Relaxed point defects in CN4Zr5 (I4/m)

Each is one defect in a periodic cell, named by the atoms that it adds and removes. Nearby atoms may have rearranged, and its site needn't be the most stable one. Unless it was free, the lattice is the bulk crystal's, which may come from another functional.

Cu in place of one Zr atom (C8CuN32Zr39), relaxed in r2SCAN:
80
Lattice="-7.2935 7.2935 0 7.2935 0 9.2212 14.587 14.587 18.4425" pbc="T T T"
Zr -1.474 4.363 2.301
N -5.082 8.036 2.38
N 1.464 2.911 4.607
Zr 0.727 5.138 4.608
Zr -2.171 6.584 4.61
N -2.906 8.749 4.603
Zr -3.644 10.932 4.61
N 2.213 8.034 6.804
Zr 4.376 1.472 6.912
C 3.662 3.658 6.916
N 0.748 5.113 6.92
Zr 2.941 5.847 6.949
Zr 0.057 7.305 6.917
N -0.718 9.481 6.92
Zr -1.47 11.655 6.918
Zr 6.609 2.17 9.218
N 5.85 4.38 9.22
N 2.955 5.778 9.214
Zr 5.085 6.613 9.218
N 4.464 8.775 9.215
N 1.448 10.257 9.218
Zr 3.632 10.892 9.218
Zr 0.723 12.455 9.219
Cu 1.731 8.064 9.503
Zr 8.783 2.918 11.509
N 8.03 5.094 11.519
N 5.106 6.568 11.518
Zr 7.287 7.302 11.518
Zr 4.338 8.764 11.494
N 6.564 9.489 11.519
C 3.652 10.932 11.519
Zr 5.82 11.649 11.523
Zr 2.938 13.092 11.517
N 2.198 15.324 11.506
N 10.212 5.844 13.828
C 7.299 7.296 13.831
Zr 9.471 8.002 13.783
Zr 6.595 9.459 13.83
N 8.759 10.203 13.831
N 5.845 11.673 13.829
Zr 8.021 12.428 13.836
Zr 5.12 13.876 13.835
N 4.387 16.043 13.834
Zr 3.648 18.227 13.829
N 12.402 6.566 16.142
C 10.949 10.933 16.141
N 8.03 12.384 16.142
Zr 10.225 13.089 16.141
Zr 7.288 14.598 16.14
N 9.494 15.323 16.14
N 6.564 16.786 16.14
Zr 5.822 18.946 16.139
Zr 11.619 8.758 16.163
Zr 8.79 10.188 16.159
C 14.581 7.304 18.44
Zr 13.916 9.473 18.437
N 13.149 11.684 18.441
N 10.21 13.122 18.439
Zr 12.395 13.869 18.439
C 14.519 14.562 18.438
Zr 9.474 15.305 18.438
N 11.707 16.025 18.439
N 8.768 17.519 18.439
Zr 10.954 18.196 18.439
Zr 8.066 19.752 18.441
Zr 16.079 10.247 20.74
N 15.332 12.407 20.744
N 12.411 13.85 20.744
Zr 11.666 16.064 20.745
N 13.864 16.775 20.746
C 10.952 18.245 20.742
Zr 10.238 20.421 20.71
Zr 14.599 14.583 20.762
N 17.504 13.138 23.05
C 14.59 14.588 23.054
Zr 16.761 15.294 23.088
Zr 13.887 16.755 23.056
N 13.139 18.968 23.054
N 19.708 13.85 25.361
Zr 16.083 17.541 25.36

Cu in place of one C atom (C7CuN32Zr40), relaxed in r2SCAN:
80
Lattice="-7.2935 7.2935 0 7.2935 0 9.2212 14.587 14.587 18.4425" pbc="T T T"
Cu 0 0 0
Zr -3.647 3.647 0
Zr -1.48 4.362 2.313
N -5.081 8.034 2.33
N 1.461 2.914 4.609
Zr 3.647 3.647 4.611
Zr 0.715 5.119 4.609
Zr -2.175 6.578 4.609
N -2.914 8.755 4.613
Zr 0 7.294 6.803
Zr 4.38 1.466 6.928
C 3.647 3.647 6.91
N 0.74 5.081 6.892
Zr 2.913 5.827 6.928
N 2.212 8.034 6.892
N -0.74 9.506 6.892
Zr -1.48 11.656 6.908
Zr 6.532 2.316 9.221
N 5.827 4.422 9.221
N 2.935 5.83 9.221
Zr 5.129 6.567 9.221
C 7.294 7.294 9.221
Zr 2.316 8.055 9.221
N 4.422 8.76 9.221
N 1.464 10.228 9.221
Zr 3.647 10.94 9.221
Zr 0.727 12.423 9.221
Zr 8.76 2.913 11.515
N 8.027 5.1 11.531
N 5.1 6.56 11.531
Zr 7.294 7.294 11.525
Zr 4.362 8.774 11.534
N 6.56 9.487 11.531
C 3.647 10.94 11.533
Zr 5.827 11.674 11.515
Zr 2.931 13.107 11.534
N 2.193 15.321 11.531
N 10.207 5.832 13.834
C 7.294 7.294 13.797
Zr 9.468 8.009 13.831
Zr 6.578 9.468 13.831
N 8.755 10.207 13.834
Zr 10.94 10.94 13.832
N 5.832 11.674 13.83
Zr 8.009 12.412 13.833
Zr 5.119 13.872 13.833
N 4.38 16.048 13.83
C 7.294 14.587 13.867
N 12.394 6.56 16.133
Zr 11.656 8.774 16.129
Zr 8.76 10.207 16.149
C 10.94 10.94 16.131
N 8.027 12.394 16.133
Zr 10.225 13.107 16.129
Zr 7.294 14.587 16.139
N 9.487 15.321 16.133
N 6.56 16.78 16.133
Zr 5.827 18.967 16.149
Zr 13.86 9.458 18.442
N 13.123 11.652 18.442
N 10.165 13.12 18.442
Zr 12.271 13.826 18.442
Zr 9.458 15.314 18.442
N 11.652 16.051 18.442
N 8.76 17.458 18.442
Zr 8.055 19.564 18.442
Zr 11.674 16.053 20.736
Zr 10.207 20.414 20.736
Zr 16.067 10.225 20.756
N 15.327 12.375 20.772
N 12.375 13.847 20.772
N 13.847 16.799 20.772
C 10.94 18.234 20.754
Zr 14.587 14.587 20.861
N 17.501 13.126 23.051
Zr 16.762 15.302 23.054
Zr 13.872 16.762 23.054
N 13.126 18.967 23.055
N 19.668 13.847 25.334
Zr 16.067 17.518 25.351

Cu in place of one N atom (C8CuN31Zr40), relaxed in r2SCAN:
80
Lattice="-7.2935 7.2935 0 7.2935 0 9.2212 14.587 14.587 18.4425" pbc="T T T"
Zr -1.459 4.348 2.294
N -5.086 7.994 2.341
Zr 0.715 5.137 4.614
Zr -2.167 6.579 4.611
C -0.006 7.294 4.615
N -2.911 8.743 4.609
N 1.456 2.909 4.668
Zr 4.363 1.475 6.91
C 3.649 3.644 6.914
N 0.735 5.102 6.915
Zr 2.937 5.81 6.908
Zr 0.018 7.313 6.923
N 2.207 7.994 6.88
N -0.767 9.47 6.881
Zr -1.459 11.642 6.927
Zr 6.447 2.142 9.221
N 5.81 4.4 9.221
N 2.923 5.796 9.221
Zr 5.123 6.572 9.221
Zr 2.227 7.894 9.221
N 4.419 8.734 9.221
Cu 1.461 10.199 9.221
Zr 0.681 12.514 9.221
N 5.102 6.564 11.532
Zr 7.291 7.297 11.534
Zr 4.339 8.786 11.518
N 6.554 9.488 11.528
Zr 5.819 11.659 11.54
Zr 2.918 13.088 11.518
N 2.193 15.319 11.528
N 8.014 5.131 11.556
C 3.664 10.95 11.551
Zr 8.757 2.936 11.669
N 10.212 5.842 13.832
Zr 9.462 8 13.83
Zr 6.573 9.462 13.826
N 8.749 10.203 13.775
Zr 3.656 10.942 13.835
N 5.837 11.68 13.833
Zr 8.009 12.43 13.829
Zr 5.126 13.873 13.831
C 7.287 14.587 13.828
N 4.382 16.037 13.834
Zr 8.757 10.23 15.995
N 12.396 6.564 16.132
Zr 11.632 8.786 16.145
C 10.958 10.95 16.113
N 8.014 12.425 16.108
Zr 10.212 13.088 16.145
Zr 7.291 14.59 16.13
N 9.487 15.319 16.136
N 6.554 16.781 16.136
Zr 5.819 18.953 16.124
C 14.575 7.33 18.442
Zr 13.87 9.467 18.442
Zr 11.07 10.99 18.442
N 13.176 11.689 18.442
N 10.221 13.167 18.442
Zr 12.416 13.869 18.442
C 14.575 14.565 18.442
Zr 9.463 15.301 18.442
N 11.63 16.02 18.442
N 8.748 17.497 18.442
Zr 10.938 18.233 18.442
Zr 8.009 19.711 18.442
Zr 16.064 10.228 20.739
N 15.322 12.395 20.749
Zr 14.605 14.607 20.741
C 10.943 18.231 20.75
N 12.396 13.854 20.754
Zr 11.656 16.062 20.754
N 13.82 16.764 20.782
Zr 10.231 20.397 20.755
Zr 10.949 18.235 23.05
N 17.505 13.136 23.053
Zr 16.755 15.293 23.055
Zr 13.867 16.755 23.059
N 13.131 18.974 23.052
N 19.689 13.854 25.352
Zr 16.064 17.522 25.367
